Relaxed structures: Pmmn Cu3Ge(100) on Fd-3m YNi2(111)

2 cells of Cu3Ge(100) on 2 of YNi2(111), with [010] along [10-1]; the film is strained by −3.8% and −3.8% in the plane and +4.1% along its normal. The learned potential PET-MAD placed the film on the substrate, for up to three pairs of terminations. DFT then relaxed up to 6 Å on each side of the interface, with the rest of the substrate held and the rest of the film rigid, and the same atoms of each slab alone.

The interface (36 Cu, 12 Ge, 24 Ni and 12 Y atoms), relaxed in r2SCAN+rVV10:
84
Lattice="5.0211 0 0 0 8.6969 0 0 0 38.4" pbc="T T F"
Y 0.013 2.9 7.004
Y 2.523 7.248 7.004
Ni 1.253 0.721 8.519
Ni 3.764 0.725 8.52
Ni 2.513 2.896 8.52
Ni 1.254 5.073 8.52
Ni 3.764 5.069 8.519
Ni 0.002 7.244 8.52
Y 0.002 2.898 10.047
Y 2.512 7.246 10.047
Ni 2.511 1.449 10.543
Ni 0 5.798 10.543
Y 2.51 4.346 11.053
Y 5.021 8.695 11.053
Ni 2.511 0 12.578
Ni 1.255 2.174 12.578
Ni 3.766 2.174 12.578
Ni 0 4.348 12.578
Ni 1.255 6.523 12.578
Ni 3.766 6.523 12.578
Y 2.512 4.343 14.139
Y 0 8.691 14.139
Ni 0 2.893 14.613
Ni 2.513 7.241 14.613
Y 2.512 1.446 15.103
Y 0.001 5.794 15.103
Ni 1.233 3.61 16.646
Ni 1.282 7.959 16.646
Ni 0.014 1.468 16.663
Ni 3.789 3.607 16.658
Ni 2.501 5.817 16.663
Ni 3.747 7.955 16.659
Y 2.53 1.447 18.174
Y 5.007 5.796 18.174
Ni 2.492 4.326 18.619
Ni 0.027 8.675 18.619
Cu 4.963 2.925 18.966
Cu 2.568 7.271 18.968
Cu 3.709 0.53 20.6
Ge 1.219 0.574 20.599
Cu 2.542 2.781 20.624
Ge 1.303 4.917 20.598
Cu 3.832 4.887 20.601
Cu 5.017 7.129 20.625
Cu 1.262 2.076 22.728
Ge 3.806 2.108 22.683
Cu 0.03 4.234 22.745
Cu 2.521 4.249 22.727
Cu 1.266 6.424 22.731
Ge 3.742 6.458 22.681
Cu 0.005 8.598 22.727
Cu 2.496 8.583 22.747
Ge 1.258 0.588 24.931
Cu 3.771 0.604 24.879
Cu 0.013 2.784 24.909
Cu 2.527 2.781 24.885
Ge 1.27 4.936 24.93
Cu 3.778 4.953 24.878
Cu 0 7.13 24.885
Cu 2.515 7.132 24.91
Cu 1.263 2.055 27.09
Ge 3.775 2.083 27.058
Cu 0.01 4.231 27.084
Cu 2.519 4.231 27.085
Cu 1.263 6.403 27.09
Ge 3.775 6.431 27.058
Cu 0.01 8.579 27.084
Cu 2.519 8.579 27.085
Ge 1.263 0.587 29.244
Cu 3.775 0.637 29.215
Cu 2.531 2.788 29.218
Cu 5.019 2.788 29.217
Ge 1.263 4.935 29.244
Cu 3.775 4.986 29.215
Cu 2.531 7.137 29.218
Cu 5.019 7.136 29.217
Cu 1.264 2.077 31.392
Cu 0.003 4.251 31.359
Cu 2.529 4.251 31.361
Cu 1.264 6.425 31.392
Cu 0.003 8.599 31.359
Cu 2.529 8.6 31.361
Ge 3.776 2.092 31.491
Ge 3.776 6.44 31.491

The strained slab of Pmmn Cu3Ge(100) alone (36 Cu and 12 Ge atoms), relaxed in r2SCAN+rVV10:
48
Lattice="5.0211 0 0 0 8.6969 0 0 0 24" pbc="T T F"
Ge 1.265 0.566 6.472
Cu 3.776 0.57 6.537
Ge 1.266 4.915 6.472
Cu 3.776 4.918 6.537
Cu 0.016 2.756 6.579
Cu 2.515 2.756 6.579
Cu 0.015 7.105 6.579
Cu 2.515 7.105 6.579
Cu 1.266 2.039 8.738
Ge 3.776 2.06 8.679
Cu 0.024 4.221 8.744
Cu 2.508 4.22 8.744
Cu 1.266 6.387 8.739
Ge 3.776 6.408 8.679
Cu 0.023 8.569 8.745
Cu 2.508 8.569 8.744
Ge 1.265 0.577 10.927
Cu 3.776 0.587 10.89
Cu 0.007 2.77 10.888
Cu 2.523 2.77 10.889
Ge 1.265 4.926 10.927
Cu 3.776 4.935 10.89
Cu 0.008 7.119 10.888
Cu 2.523 7.119 10.889
Ge 3.776 2.066 13.046
Ge 3.776 6.414 13.046
Cu 1.264 2.038 13.078
Cu 0.011 4.214 13.072
Cu 2.52 4.214 13.073
Cu 1.264 6.387 13.078
Cu 0.011 8.562 13.072
Cu 2.52 8.563 13.073
Ge 1.264 0.57 15.232
Cu 3.776 0.621 15.203
Cu 2.533 2.772 15.206
Cu 5.02 2.771 15.205
Ge 1.264 4.918 15.232
Cu 3.776 4.969 15.203
Cu 2.533 7.12 15.206
Cu 5.02 7.119 15.205
Cu 0.004 4.234 17.347
Cu 2.53 4.235 17.349
Cu 0.004 8.582 17.347
Cu 2.53 8.583 17.349
Cu 1.265 2.06 17.38
Cu 1.265 6.409 17.38
Ge 3.777 2.075 17.479
Ge 3.777 6.424 17.479

The interface (36 Cu, 12 Ge, 24 Ni and 12 Y atoms), relaxed in r2SCAN+rVV10:
84
Lattice="5.0211 0 0 0 8.6969 0 0 0 38.4" pbc="T T F"
Ni 0.004 0.003 6.986
Ni 2.515 4.351 6.986
Y 0.005 2.894 7.07
Y 2.515 7.242 7.07
Ni 1.272 0.734 8.815
Ni 3.747 0.733 8.813
Ni 2.511 2.877 8.813
Ni 1.236 5.082 8.813
Ni 3.783 5.082 8.815
Ni 0.001 7.226 8.813
Y 0 2.897 10.268
Y 2.511 7.245 10.268
Ni 2.51 1.449 10.845
Ni 0 5.797 10.845
Y 2.51 4.345 11.31
Y 0 8.694 11.31
Ni 2.511 0 12.86
Ni 1.255 2.174 12.86
Ni 3.766 2.174 12.86
Ni 0 4.348 12.86
Ni 1.255 6.523 12.86
Ni 3.766 6.523 12.86
Y 2.511 4.337 14.398
Y 0.001 8.693 14.383
Ni 0.001 2.897 14.86
Ni 2.511 7.222 14.879
Y 2.512 1.446 15.511
Y 0.001 5.793 15.504
Ni 0.002 1.463 16.845
Ni 1.196 3.583 16.869
Ni 3.828 3.583 16.869
Ni 2.512 5.867 16.909
Ni 1.281 7.967 16.873
Ni 3.743 7.967 16.873
Ge 2.513 4.285 18.648
Cu 0.003 0.066 18.73
Y 0.003 5.957 18.835
Y 2.514 1.356 18.87
Cu 1.248 3.636 20.623
Cu 3.78 3.636 20.622
Ge 2.514 5.997 20.641
Cu 0.004 1.505 20.66
Cu 1.245 8.036 20.681
Cu 3.783 8.037 20.682
Cu 2.513 0.042 22.738
Cu 1.28 2.205 22.713
Cu 3.746 2.205 22.711
Ge 0.003 4.355 22.707
Cu 2.514 4.378 22.714
Ge 0.003 0.031 22.787
Cu 1.246 6.546 22.759
Cu 3.78 6.546 22.761
Cu 0.003 1.494 24.9
Ge 2.514 1.499 24.916
Cu 1.256 3.648 24.892
Cu 3.771 3.648 24.892
Cu 0.003 5.84 24.897
Ge 2.514 5.844 24.93
Cu 1.26 8.005 24.925
Cu 3.768 8.005 24.926
Cu 2.513 0.022 27.097
Cu 1.26 2.195 27.091
Cu 3.769 2.195 27.091
Ge 0.003 4.343 27.064
Cu 2.513 4.371 27.097
Cu 1.26 6.544 27.091
Cu 3.769 6.543 27.091
Ge 0.003 8.692 27.064
Cu 0.003 1.44 29.221
Cu 1.248 3.638 29.224
Cu 3.781 3.638 29.224
Cu 0.003 5.789 29.221
Cu 1.248 7.987 29.224
Cu 3.781 7.986 29.224
Ge 2.513 1.491 29.251
Ge 2.513 5.839 29.251
Cu 2.514 0 31.399
Cu 1.253 2.175 31.366
Cu 3.779 2.175 31.368
Cu 2.514 4.349 31.399
Cu 1.253 6.524 31.366
Cu 3.779 6.523 31.368
Ge 0.004 4.334 31.497
Ge 0.004 8.682 31.497

The interface (36 Cu, 12 Ge, 24 Ni and 12 Y atoms), relaxed in r2SCAN+rVV10:
84
Lattice="5.0211 0 0 0 8.6969 0 0 0 38.4" pbc="T T F"
Ni 1.246 0.717 7.401
Ni 3.77 0.719 7.399
Ni 2.508 2.905 7.4
Ni 1.26 5.067 7.399
Ni 3.757 5.066 7.401
Ni 5.019 7.254 7.4
Y 5.021 2.897 8.462
Y 2.51 7.245 8.462
Ni 2.51 1.448 9.341
Ni 5.02 5.796 9.341
Y 2.51 4.346 9.787
Y 5.021 8.695 9.787
Ni 1.243 2.181 11.322
Ni 3.775 2.18 11.321
Ni 5.021 4.334 11.322
Ni 1.265 6.529 11.321
Ni 3.753 6.529 11.322
Ni 2.51 8.683 11.322
Y 2.511 4.338 12.845
Y 5.019 8.687 12.845
Ni 0.001 2.892 13.355
Ni 2.508 7.24 13.355
Y 2.508 1.442 13.842
Y 0.002 5.79 13.842
Ni 5.019 1.427 15.399
Ni 1.266 3.611 15.413
Ni 3.761 3.609 15.399
Ni 2.513 5.775 15.399
Ni 1.245 7.959 15.413
Ni 3.771 7.957 15.399
Y 2.507 1.417 16.906
Y 0.006 5.766 16.907
Ni 2.536 4.323 17.466
Ni 4.998 8.672 17.466
Y 0.02 2.856 17.867
Y 2.493 7.203 17.867
Ge 3.809 0.64 19.622
Ge 3.727 4.989 19.623
Cu 1.299 0.626 19.695
Cu 2.487 2.818 19.737
Cu 1.216 4.974 19.698
Cu 0.027 7.166 19.738
Cu 4.942 2.816 20.512
Cu 2.593 7.168 20.511
Cu 4.968 0.043 21.91
Cu 2.575 4.391 21.911
Ge 1.319 2.209 22.307
Ge 1.202 6.557 22.31
Cu 2.462 0.046 22.357
Cu 0.06 4.394 22.356
Cu 3.741 2.212 22.474
Cu 3.801 6.561 22.469
Ge 3.784 0.735 24.5
Cu 1.249 0.77 24.476
Cu 0.003 2.954 24.521
Cu 2.492 2.974 24.499
Cu 1.272 5.118 24.477
Ge 3.757 5.084 24.497
Cu 0.028 7.322 24.499
Cu 2.517 7.302 24.52
Cu 0.004 0.076 26.681
Cu 2.517 0.076 26.68
Cu 3.77 2.248 26.686
Ge 1.26 2.276 26.654
Cu 0.004 4.424 26.681
Cu 2.517 4.424 26.68
Ge 1.26 6.625 26.654
Cu 3.77 6.597 26.686
Cu 1.26 0.831 28.811
Ge 3.769 0.78 28.841
Cu 0.017 2.982 28.814
Cu 2.505 2.981 28.813
Ge 3.769 5.128 28.841
Cu 1.26 5.179 28.811
Cu 0.017 7.33 28.814
Cu 2.505 7.329 28.813
Cu 0.015 0.096 30.957
Cu 2.51 0.096 30.956
Cu 3.771 2.271 30.988
Cu 0.015 4.445 30.957
Cu 2.51 4.444 30.956
Cu 3.771 6.619 30.988
Ge 1.261 2.285 31.087
Ge 1.261 6.634 31.087
